Relaxed point defects in Te3In3I2Sn (P3m1)

Each is one defect in a periodic cell, named by the atoms that it adds and removes. Nearby atoms may have rearranged, and its site needn't be the most stable one. Unless it was free, the lattice is the bulk crystal's, which may come from another functional.

One interstitial H atom (HI16In24Sn8Te24, charge +1), loosely relaxed in r2SCAN+rVV10:
73
Lattice="8.6859 0 0 4.3429 7.5222 0 0 0 41.1956" pbc="T T T"
Te 4.319 2.471 0.089
Te 8.677 2.463 0.075
Te 6.528 6.235 0.103
Te 10.851 6.206 0.086
In 6.492 1.196 1.406
In 4.344 4.971 1.44
In 2.141 1.216 1.453
In 8.679 4.944 1.452
In 6.451 1.172 4.183
In 4.325 4.957 4.219
In 8.646 4.976 4.248
In 2.158 1.163 4.25
Te 8.617 2.427 5.64
Te 4.328 2.459 5.614
Te 6.494 6.211 5.647
Te 10.845 6.219 5.61
H 7.43 1.788 7.469
Te 4.468 5.147 8.802
Te 2.245 1.359 8.873
Te 8.766 5.102 8.873
Te 6.634 1.372 9.051
In 4.305 2.749 10.278
In 10.992 6.204 10.282
In 6.624 6.388 10.285
In 8.883 2.676 10.373
In 4.432 2.621 13.08
In 8.804 2.637 13.144
In 6.595 6.377 13.068
In 10.949 6.376 13.082
Te 6.595 1.357 14.412
Te 4.423 5.115 14.44
Te 2.28 1.342 14.455
Te 8.766 5.15 14.454
Te 8.711 2.494 17.745
Te 6.543 6.259 17.75
Te 4.374 2.5 17.759
Te 10.887 6.263 17.76
In 2.188 1.236 19.138
In 6.535 1.238 19.147
In 4.364 4.998 19.142
In 8.705 4.992 19.136
In 2.19 1.226 21.923
In 6.537 1.227 21.93
In 4.368 4.989 21.925
In 8.706 4.985 21.922
Te 4.371 2.49 23.278
Te 8.717 2.49 23.284
Te 10.888 6.248 23.278
Te 6.548 6.251 23.282
I 2.147 1.243 26.693
I 6.491 1.243 26.693
I 4.319 5.005 26.694
I 8.661 5.004 26.693
Sn 4.334 0.004 28.631
Sn 8.677 0.005 28.632
Sn 6.505 3.766 28.631
Sn 10.848 3.766 28.631
I 4.353 2.529 30.563
I 8.697 2.53 30.564
I 6.525 6.291 30.564
I 10.868 6.29 30.563
I 6.477 3.742 34.044
I 10.825 3.742 34.049
I 8.654 7.502 34.048
I 12.993 7.503 34.044
Sn 4.326 2.503 35.968
Sn 8.667 2.503 35.961
Sn 6.496 6.265 35.961
Sn 10.841 6.265 35.967
I 2.173 1.266 37.92
I 6.519 1.267 37.928
I 4.351 5.028 37.926
I 8.688 5.029 37.919

One interstitial H atom (HI16In24Sn8Te24, charge -1), loosely relaxed in r2SCAN+rVV10:
73
Lattice="8.6859 0 0 4.3429 7.5222 0 0 0 41.1956" pbc="T T T"
Te 4.348 2.508 0.123
Te 8.685 2.524 0.133
Te 6.522 6.276 0.124
Te 10.847 6.288 0.117
In 2.161 1.252 1.517
In 6.508 1.254 1.533
In 4.326 5.014 1.499
In 8.68 5.02 1.534
In 6.51 1.248 4.321
In 2.167 1.268 4.301
In 4.318 5.041 4.281
In 8.67 5.021 4.323
Te 4.342 2.541 5.648
Te 6.491 6.289 5.648
Te 8.689 2.518 5.673
Te 10.853 6.274 5.68
Te 2.261 1.339 8.924
Te 6.604 1.405 8.927
Te 8.488 5.443 8.88
Te 4.279 5.162 9.003
In 8.809 2.938 10.033
In 4.425 2.623 10.287
In 10.73 6.411 10.27
In 5.91 6.753 10.718
H 0.233 0.226 11.632
In 8.822 2.196 12.715
In 10.981 6.233 13.039
In 4.466 2.573 13.066
In 6.904 6.192 13.222
Te 6.637 1.247 14.34
Te 2.299 1.294 14.403
Te 8.956 4.756 14.445
Te 4.498 5.064 14.438
Te 4.416 2.481 17.705
Te 8.75 2.468 17.709
Te 6.587 6.245 17.703
Te 10.916 6.256 17.698
In 4.394 4.99 19.047
In 2.236 1.223 19.063
In 6.572 1.221 19.076
In 8.747 4.975 19.054
In 2.209 1.219 21.848
In 4.375 4.984 21.836
In 8.729 4.975 21.842
In 6.545 1.218 21.86
Te 4.384 2.493 23.241
Te 8.735 2.482 23.242
Te 6.563 6.238 23.229
Te 10.904 6.24 23.246
I 2.153 1.227 26.676
I 6.494 1.228 26.675
I 4.322 4.988 26.676
I 8.667 4.988 26.675
Sn 2.166 3.748 28.598
Sn 6.509 3.749 28.595
Sn 4.338 7.51 28.595
Sn 8.68 7.509 28.597
I 4.359 2.513 30.535
I 8.7 2.515 30.536
I 6.529 6.276 30.535
I 10.874 6.275 30.534
I 2.171 3.738 33.994
I 6.511 3.738 33.994
I 4.342 7.499 33.994
I 8.685 7.498 33.995
Sn 4.361 2.505 35.941
Sn 8.704 2.505 35.94
Sn 6.533 6.266 35.941
Sn 10.876 6.266 35.94
I 2.208 1.269 37.862
I 6.553 1.269 37.861
I 4.381 5.03 37.862
I 8.724 5.03 37.86

One interstitial H atom (HI16In24Sn8Te24, atomic moments summing to 0.6 μB), relaxed in r2SCAN+rVV10:
73
Lattice="8.6859 0 0 4.3429 7.5222 0 0 0 41.1956" pbc="T T T"
Te 4.352 2.523 0.146
Te 6.519 6.283 0.139
Te 10.861 6.288 0.137
Te 8.691 2.523 0.151
In 2.17 1.256 1.513
In 6.51 1.258 1.523
In 4.335 5.025 1.511
In 8.683 5.027 1.514
In 2.158 1.258 4.296
In 6.5 1.256 4.308
In 4.319 5.033 4.295
In 8.668 5.028 4.297
Te 4.331 2.532 5.66
Te 8.683 2.53 5.665
Te 6.501 6.283 5.669
Te 10.84 6.282 5.684
Te 2.24 1.376 8.948
Te 6.58 1.441 8.895
Te 4.271 5.162 8.966
Te 8.453 5.498 9.059
In 8.776 2.909 10.023
In 4.419 2.652 10.288
In 10.806 6.482 10.273
In 5.959 6.714 10.672
H 0.216 0.193 11.656
In 8.787 2.092 12.712
In 11.039 6.265 13.05
In 4.482 2.577 13.06
In 6.869 6.213 13.27
Te 8.974 4.72 14.295
Te 6.613 1.244 14.382
Te 2.298 1.308 14.379
Te 4.512 5.056 14.447
Te 4.407 2.473 17.698
Te 8.747 2.47 17.699
Te 6.588 6.235 17.699
Te 10.916 6.234 17.686
In 2.226 1.214 19.068
In 6.568 1.208 19.067
In 4.396 4.979 19.058
In 8.746 4.97 19.07
In 4.381 4.984 21.842
In 2.21 1.221 21.851
In 6.554 1.214 21.851
In 8.731 4.978 21.853
Te 4.392 2.487 23.213
Te 8.734 2.48 23.222
Te 6.564 6.242 23.214
Te 10.909 6.241 23.226
I 2.149 1.226 26.662
I 6.49 1.226 26.661
I 4.32 4.988 26.662
I 8.663 4.988 26.663
Sn 2.165 3.75 28.602
Sn 6.507 3.749 28.6
Sn 4.336 7.511 28.599
Sn 8.679 7.51 28.602
I 4.355 2.513 30.533
I 8.698 2.514 30.531
I 6.525 6.274 30.532
I 10.871 6.275 30.532
I 2.174 3.737 33.998
I 6.516 3.738 33.998
I 4.345 7.499 33.999
I 8.687 7.499 33.999
Sn 4.363 2.503 35.936
Sn 8.706 2.502 35.935
Sn 6.534 6.263 35.935
Sn 10.878 6.263 35.935
I 2.213 1.268 37.875
I 6.556 1.268 37.873
I 4.384 5.029 37.876
I 8.727 5.028 37.874
